Relaxed structures: GaAs0.9375Sb0.0625/Ge0.875Sn0.125 on Ge(110)

Each layer is strained to the substrate's lattice, and an alloy is one quasirandom cell.

A superlattice of the two layers (As30Ga32Ge56Sb2Sn8), relaxed in r2SCAN:
128
Lattice="7.9903 0 0 0 11.3 0 0 0 32.6016" pbc="T T T"
Ga 0.008 -0.001 0.991
Ga 3.997 0.025 1.019
As 2.023 4.114 1.049
Ga 3.989 5.569 0.96
As 5.973 4.132 1.055
Ga 0.011 5.479 1.086
As 2.018 9.865 1.06
As 5.986 9.933 1.155
Ga 5.993 8.279 2.947
As 0.037 1.358 3.044
As 0.028 6.927 3.05
As 3.971 6.926 3.006
Ga 2.002 8.388 3.035
As 3.965 1.35 3.079
Ga 5.987 2.709 3.061
Ga 2.01 2.77 3.074
As 1.998 4.171 5.077
As 5.996 4.153 5.052
Ga 4 5.572 5.061
Ga 7.988 5.575 5.092
As 1.996 9.787 5.06
Sb 5.998 9.777 5.051
Ga 0.089 11.286 5.061
Ga 3.911 11.271 5.081
As 0.017 1.346 7.091
As 3.982 1.344 7.098
Ga 5.993 2.743 7.065
Ga 2 2.765 7.087
As 3.984 6.95 7.096
As 0.014 6.951 7.116
Ga 1.998 8.388 7.079
Ga 5.994 8.32 7.17
As 1.999 4.15 9.083
As 5.993 4.144 9.081
Ga 0.013 5.542 9.104
Ga 3.984 5.545 9.096
As 1.999 9.8 9.08
As 5.993 9.803 9.091
Ga 0.005 11.218 9.094
Ga 3.992 11.218 9.098
Ga 5.993 8.328 11.02
As 0.015 1.351 11.094
As 3.981 1.35 11.094
Ga 5.992 2.745 11.094
Ga 1.999 2.763 11.072
As 0.014 6.955 11.095
As 3.982 6.954 11.097
Ga 1.998 8.395 11.084
As 1.998 4.147 13.088
As 5.992 4.143 13.106
Ga 0 5.553 13.109
Ga 3.995 5.557 13.124
As 1.997 9.802 13.092
Sb 5.991 9.801 13.13
Ga 0.089 11.296 13.129
Ga 3.904 11.296 13.125
As 0.026 1.403 15.144
As 3.967 1.401 15.136
As 0.021 6.988 15.111
As 3.972 6.988 15.143
Ga 1.995 8.463 15.148
Ga 5.991 2.797 15.163
Ga 1.997 2.861 15.171
Ga 5.993 8.345 15.257
Ge 1.993 4.295 17.121
Ge 5.992 4.266 17.112
Ge 1.991 9.909 17.105
Ge 5.994 9.889 17.11
Ge 7.973 0.012 17.183
Ge 4.002 5.67 17.215
Ge 7.977 5.678 17.172
Ge 4.007 11.296 17.16
Ge 2.003 2.819 19.04
Ge 4.022 1.496 19.102
Ge 7.956 1.504 19.146
Ge 7.945 7.163 19.121
Ge 1.995 8.501 19.103
Ge 5.977 2.946 19.164
Ge 4.031 7.158 19.181
Ge 5.985 8.635 19.182
Ge 7.916 5.705 21.076
Ge 5.972 10.103 21.139
Ge 4.047 0.244 21.196
Ge 7.931 0.208 21.23
Sn 2.012 4.227 21.194
Ge 5.964 4.292 21.234
Ge 4.05 5.794 21.234
Sn 2.012 9.974 21.239
Ge 4.021 1.501 23.327
Ge 7.959 1.494 23.337
Ge 5.992 2.951 23.329
Sn 0.053 7.036 23.283
Ge 3.962 7.065 23.334
Sn 5.924 8.693 23.297
Ge 1.992 2.858 23.403
Ge 2.087 8.563 23.406
Ge 4.002 0.117 25.381
Ge 7.989 0.1 25.377
Ge 2.012 4.279 25.401
Ge 5.976 4.286 25.39
Ge 7.981 5.635 25.444
Ge 4.003 5.707 25.376
Ge 2.014 9.979 25.39
Ge 5.985 10.052 25.465
Ge 2.012 2.846 27.347
Ge 1.998 8.5 27.348
Ge 4.003 1.51 27.378
Ge 7.979 1.519 27.383
Ge 5.972 2.925 27.418
Ge 4.022 7.14 27.385
Ge 7.96 7.141 27.368
Ge 5.988 8.6 27.406
Ge 4.052 0.227 29.439
Ge 7.931 0.205 29.449
Ge 7.91 5.749 29.363
Ge 5.978 10.09 29.363
Sn 2.009 4.276 29.483
Ge 5.969 4.316 29.47
Ge 4.06 5.825 29.466
Sn 2.01 9.966 29.497
Ge 5.995 2.89 31.526
Sn 5.93 8.662 31.515
Ge 4.039 1.421 31.592
Ge 7.947 1.417 31.586
Ge 1.996 2.759 31.608
Sn 0.037 6.98 31.621
Ge 3.978 7.019 31.602
Ge 2.084 8.495 31.635
